Relaxed surfaces of SiSe (Cmc21)

Miller indices refer to the conventional cell with roughly a = 3.5 Å, b = 15.4 Å, c = 4.0 Å. A slab's termination, or an adsorbate's site, needn't be the most stable one. Unless it was free, the lattice is the bulk crystal's, which may come from another functional.

A (010) slab (4 Se and 4 Si atoms), relaxed in r2SCAN+D4:
8
Lattice="3.5034 0 0 0 3.9696 0 0 0 25.2122" pbc="T T F"
Se 0 0.212 6.955
Si 1.752 3.962 8.426
Si 1.752 1.978 9.705
Se 0 2.201 11.178
Se 1.752 0.216 14.035
Si 0 3.962 15.507
Si 0 1.978 16.787
Se 1.752 2.197 18.257
